Relaxed structures from a DFT study of CF3 adsorbed on bare anatase TiO2(101)

They can include metastable forms and reference structures, such as a clean host or a free molecule. Learned potentials proposed many of the starting structures, and made any amorphous part.

A slab (CF3O96Ti48, net moment 1 μB), relaxed in r2SCAN+rVV10 with the first 36 atoms held:
148
Lattice="11.3252 0 0 0 10.2475 0 0 0 30" pbc="T T F"
O 3.773 1.525 5
O 7.548 1.525 5
O 11.323 1.525 5
O 1.885 6.649 5
O 5.661 6.649 5
O 9.436 6.649 5
O 1.886 3.627 5.66
O 5.661 3.627 5.66
O 9.436 3.627 5.66
O 3.773 8.751 5.66
O 7.548 8.751 5.66
O 11.323 8.751 5.66
Ti 3.774 3.12 5.878
Ti 7.549 3.12 5.878
Ti 11.324 3.12 5.878
Ti 1.886 8.243 5.878
Ti 5.661 8.243 5.878
Ti 9.436 8.243 5.878
Ti 3.773 0.345 6.408
Ti 7.548 0.345 6.408
Ti 11.323 0.345 6.408
O 3.773 5.083 6.402
O 7.548 5.083 6.402
O 11.323 5.083 6.402
Ti 1.885 5.469 6.408
Ti 5.66 5.469 6.408
Ti 9.435 5.469 6.408
O 1.886 10.207 6.402
O 5.661 10.207 6.402
O 9.436 10.207 6.402
O 3.773 2.171 7.378
O 7.549 2.171 7.378
O 11.324 2.171 7.378
O 1.886 7.295 7.378
O 5.661 7.295 7.378
O 9.436 7.295 7.378
O 11.323 10.16 8.45
O 1.887 5.038 8.453
O 5.661 5.039 8.454
O 9.434 5.038 8.453
O 3.773 10.162 8.453
O 7.548 10.162 8.453
Ti 3.775 1.664 9.318
Ti 7.546 1.664 9.318
Ti 11.323 1.677 9.299
Ti 1.892 6.786 9.318
Ti 5.661 6.785 9.319
Ti 9.429 6.786 9.318
O 1.885 2.059 9.383
O 5.661 2.061 9.384
O 9.437 2.059 9.383
O 3.773 7.183 9.381
O 7.548 7.183 9.381
O 11.323 7.184 9.376
O 3.773 3.564 9.938
O 7.549 3.564 9.938
O 11.323 3.563 9.933
O 1.886 8.686 9.938
O 5.661 8.687 9.94
O 9.435 8.686 9.937
Ti 1.888 3.943 9.992
Ti 5.661 3.944 9.995
Ti 9.433 3.943 9.992
Ti 3.775 9.069 9.992
Ti 7.546 9.069 9.992
Ti 11.323 9.052 9.974
O 11.323 0.602 10.844
O 3.774 0.601 10.852
O 7.547 0.601 10.852
O 1.883 5.727 10.854
O 5.661 5.727 10.853
O 9.438 5.727 10.854
O 1.883 3.516 11.963
O 5.66 3.519 11.965
O 9.438 3.516 11.963
O 3.77 8.637 11.965
O 7.551 8.637 11.965
O 11.323 8.635 11.966
Ti 11.323 0.222 12.728
Ti 3.776 0.179 12.799
Ti 7.545 0.179 12.799
Ti 1.905 5.298 12.801
Ti 5.66 5.3 12.805
Ti 9.416 5.298 12.801
O 5.66 0.549 12.888
O 1.883 0.554 12.879
O 9.437 0.554 12.879
O 3.774 5.679 12.879
O 7.547 5.679 12.879
O 11.323 5.683 12.887
O 3.774 2.059 13.426
O 7.547 2.059 13.426
O 11.323 2.059 13.437
O 1.884 7.178 13.449
O 5.66 7.182 13.44
O 9.436 7.178 13.45
Ti 1.893 2.454 13.484
Ti 5.66 2.456 13.487
Ti 9.428 2.455 13.485
Ti 11.323 7.542 13.452
Ti 3.777 7.588 13.491
Ti 7.543 7.588 13.491
O 1.9 4.202 14.362
O 5.66 4.203 14.367
O 9.421 4.202 14.362
O 3.769 9.325 14.368
O 7.551 9.325 14.368
O 11.324 9.353 14.357
O 1.914 1.951 15.443
O 5.661 1.951 15.44
O 9.406 1.951 15.443
O 3.773 7.072 15.447
O 7.547 7.072 15.446
O 11.323 7.109 15.486
Ti 11.323 9.043 16.178
O 11.323 4.21 16.34
Ti 1.929 3.776 16.369
Ti 5.66 3.783 16.38
Ti 9.392 3.776 16.369
O 3.771 4.168 16.422
O 7.549 4.168 16.422
Ti 3.777 8.911 16.377
Ti 7.544 8.911 16.377
O 1.876 9.29 16.415
O 5.66 9.289 16.422
O 9.444 9.291 16.413
Ti 5.66 1.015 16.946
Ti 11.323 6.016 16.876
Ti 1.907 1.019 16.955
Ti 9.414 1.019 16.955
Ti 3.78 6.15 16.957
Ti 7.54 6.15 16.957
O 11.323 0.515 17.095
O 5.66 5.633 17.148
O 3.773 0.507 17.153
O 7.548 0.507 17.153
O 1.869 5.629 17.165
O 9.451 5.629 17.165
O 1.866 2.623 17.806
O 5.66 2.615 17.807
O 9.455 2.623 17.806
O 3.765 7.738 17.816
O 7.556 7.738 17.816
O 11.32 7.761 17.909
C 11.312 8.141 19.178
F 1.071 8.879 19.486
F 10.233 8.894 19.469
F 11.298 7.076 19.997

A slab (CF3O96Ti48, net moment 1 μB), relaxed in r2SCAN+rVV10 with the first 36 atoms held:
148
Lattice="11.3252 0 0 0 10.2475 0 0 0 30" pbc="T T F"
O 3.773 1.525 5
O 7.548 1.525 5
O 11.323 1.525 5
O 1.885 6.649 5
O 5.661 6.649 5
O 9.436 6.649 5
O 1.886 3.627 5.66
O 5.661 3.627 5.66
O 9.436 3.627 5.66
O 3.773 8.751 5.66
O 7.548 8.751 5.66
O 11.323 8.751 5.66
Ti 3.774 3.12 5.878
Ti 7.549 3.12 5.878
Ti 11.324 3.12 5.878
Ti 1.886 8.243 5.878
Ti 5.661 8.243 5.878
Ti 9.436 8.243 5.878
Ti 3.773 0.345 6.408
Ti 7.548 0.345 6.408
Ti 11.323 0.345 6.408
O 3.773 5.083 6.402
O 7.548 5.083 6.402
O 11.323 5.083 6.402
Ti 1.885 5.469 6.408
Ti 5.66 5.469 6.408
Ti 9.435 5.469 6.408
O 1.886 10.207 6.402
O 5.661 10.207 6.402
O 9.436 10.207 6.402
O 3.773 2.171 7.378
O 7.549 2.171 7.378
O 11.324 2.171 7.378
O 1.886 7.295 7.378
O 5.661 7.295 7.378
O 9.436 7.295 7.378
O 11.323 10.163 8.446
O 1.886 5.037 8.454
O 5.661 5.039 8.45
O 9.436 5.037 8.452
O 3.774 10.162 8.453
O 7.548 10.162 8.452
Ti 3.774 1.664 9.317
Ti 7.548 1.665 9.317
Ti 11.324 1.668 9.316
Ti 1.888 6.785 9.317
Ti 5.661 6.789 9.317
Ti 9.434 6.788 9.317
O 1.886 2.059 9.382
O 5.661 2.061 9.38
O 9.436 2.06 9.382
O 3.773 7.182 9.383
O 7.548 7.183 9.383
O 11.324 7.181 9.378
O 3.773 3.563 9.937
O 7.549 3.564 9.936
O 11.324 3.562 9.939
O 1.887 8.686 9.932
O 5.661 8.687 9.936
O 9.435 8.686 9.932
Ti 1.887 3.941 9.992
Ti 5.661 3.943 9.985
Ti 9.435 3.942 9.987
Ti -0.001 9.064 9.973
Ti 3.773 9.068 9.989
Ti 7.548 9.068 9.989
O -0.001 0.597 10.848
O 3.773 0.602 10.853
O 7.548 0.602 10.853
O 1.885 5.721 10.855
O 5.661 5.726 10.851
O 9.436 5.722 10.853
O -0.001 8.629 11.943
O 1.887 3.506 11.969
O 5.661 3.514 11.955
O 9.436 3.509 11.964
O 3.774 8.638 11.962
O 7.546 8.639 11.963
Ti -0.001 0.179 12.784
Ti 3.77 0.18 12.798
Ti 7.552 0.18 12.798
Ti 1.887 5.293 12.797
Ti 5.66 5.305 12.794
Ti 9.434 5.298 12.796
O 1.883 0.549 12.88
O 5.661 0.547 12.887
O 9.439 0.551 12.875
O 3.772 5.674 12.885
O 7.549 5.675 12.884
O 11.323 5.665 12.882
O -0.001 2.048 13.44
O 3.77 2.052 13.444
O 7.553 2.054 13.441
O 1.883 7.174 13.43
O 5.66 7.181 13.44
O 9.438 7.174 13.428
Ti 11.324 7.572 13.443
Ti 1.883 2.448 13.493
Ti 5.661 2.452 13.467
Ti 9.438 2.451 13.48
Ti 3.77 7.576 13.475
Ti 7.55 7.577 13.476
O 11.32 9.303 14.347
O 1.878 4.19 14.37
O 5.659 4.201 14.351
O 9.442 4.191 14.367
O 3.747 9.326 14.369
O 7.579 9.327 14.37
O 5.664 1.958 15.42
O 3.757 7.088 15.438
O 7.564 7.088 15.44
O 11.321 7.058 15.444
O 1.863 1.926 15.471
O 9.466 1.932 15.456
Ti 5.659 3.814 16.343
Ti 0 8.784 16.305
Ti 1.895 3.802 16.365
Ti 9.422 3.811 16.361
O 11.321 4.137 16.449
O 3.781 4.196 16.381
O 7.539 4.2 16.376
Ti 3.776 8.902 16.354
Ti 7.548 8.9 16.357
O 5.662 9.263 16.413
O 1.794 9.392 16.454
O 9.526 9.384 16.464
Ti 5.666 1.047 16.925
Ti 3.771 6.145 16.944
Ti 7.546 6.145 16.945
Ti 2.035 1.056 17.005
Ti 9.298 1.063 16.977
Ti 0 6.094 16.97
O 3.81 0.511 17.136
O 7.52 0.508 17.138
O 1.887 5.627 17.147
O 9.434 5.628 17.149
O 5.659 5.655 17.145
O 11.291 0.655 17.678
O 5.663 2.626 17.785
O 1.984 2.662 17.825
O 9.321 2.655 17.817
O 0.011 7.692 17.803
O 3.733 7.76 17.793
O 7.585 7.758 17.796
C 0.134 0.551 19.003
F 1.433 0.148 19.227
F 10.645 9.895 19.549
F 11.293 1.692 19.658
